Relaxed surfaces of Cu2SiS3 (Imm2)

Miller indices refer to the conventional cell with roughly a = 3.7 Å, b = 11.1 Å, c = 5.2 Å. A slab's termination, or an adsorbate's site, needn't be the most stable one. Unless it was free, the lattice is the bulk crystal's, which may come from another functional.

A (100) slab with OH added as an adsorbate (Cu8HOS12Si4), relaxed in r2SCAN with the first 12 atoms held:
26
Lattice="5.2745 0 0 0 10.9166 0 0 0 19.5916" pbc="T T F"
S 1.269 1.735 5.501
S 1.269 9.181 5.501
S 1.392 5.458 5.791
Cu 0.311 3.563 6.319
Cu 0.311 7.354 6.319
Si 0.685 0 6.477
Cu 2.266 1.766 7.54
Si 2.629 5.458 7.458
Cu 2.266 9.151 7.54
S 3.774 3.641 7.578
S 3.774 7.275 7.578
S 4.15 0 7.695
S 1.408 5.461 9.319
Cu 5.155 3.699 9.426
S 1.196 1.781 9.52
Cu 5.126 7.214 9.46
S 1.183 9.127 9.514
Si 0.003 10.914 9.623
Cu 2.98 1.891 10.81
Cu 2.952 9.033 10.817
Si 2.672 5.473 11.181
S 4.07 10.914 11.321
S 3.961 3.79 11.37
S 3.933 7.148 11.401
H 0.716 4.993 12.234
O 1.533 5.502 12.328

A (100) slab with OH added as an adsorbate (Cu8HOS12Si4, net moment 1 μB), relaxed in HSE06+D4 with the first 12 atoms held:
26
Lattice="5.2745 0 0 0 10.9166 0 0 0 19.5916" pbc="T T F"
S 1.269 1.735 5.501
S 1.269 9.181 5.501
S 1.392 5.458 5.791
Cu 0.311 3.563 6.319
Cu 0.311 7.354 6.319
Si 0.685 0 6.477
Cu 2.266 1.766 7.54
Si 2.629 5.458 7.458
Cu 2.266 9.151 7.54
S 3.774 3.641 7.578
S 3.774 7.275 7.578
S 4.15 0 7.695
S 1.387 5.46 9.288
Cu 5.099 3.685 9.436
S 1.186 1.784 9.503
Cu 5.09 7.193 9.461
S 1.162 9.126 9.508
Si 0.028 0.019 9.591
Cu 2.966 1.963 10.817
Cu 2.941 9.182 10.834
Si 2.592 5.497 11.144
S 4.114 0.069 11.305
S 3.806 7.204 11.334
S 3.923 3.881 11.398
H 0.645 5.005 12.197
O 1.436 5.556 12.27

A (100) slab with OH added as an adsorbate (Cu8HOS12Si4, net moment 1 μB), relaxed in HSE06+D4 with the first 12 atoms held:
26
Lattice="5.2745 0 0 0 10.9166 0 0 0 19.5916" pbc="T T F"
S 1.269 1.735 5.501
S 1.269 9.181 5.501
S 1.392 5.458 5.791
Cu 0.311 3.563 6.319
Cu 0.311 7.354 6.319
Si 0.685 0 6.477
Cu 2.266 1.766 7.54
Si 2.629 5.458 7.458
Cu 2.266 9.151 7.54
S 3.774 3.641 7.578
S 3.774 7.275 7.578
S 4.15 0 7.695
S 1.417 5.461 9.287
Cu 5.144 3.705 9.417
Cu 5.115 7.205 9.449
S 1.182 1.772 9.501
S 1.164 9.137 9.494
Si 0.015 0.002 9.61
Cu 2.967 1.886 10.821
Cu 2.933 9.085 10.831
Si 2.646 5.479 11.147
S 4.116 0.012 11.322
S 3.941 3.818 11.352
S 3.892 7.151 11.368
H 0.691 4.987 12.218
O 1.494 5.518 12.276
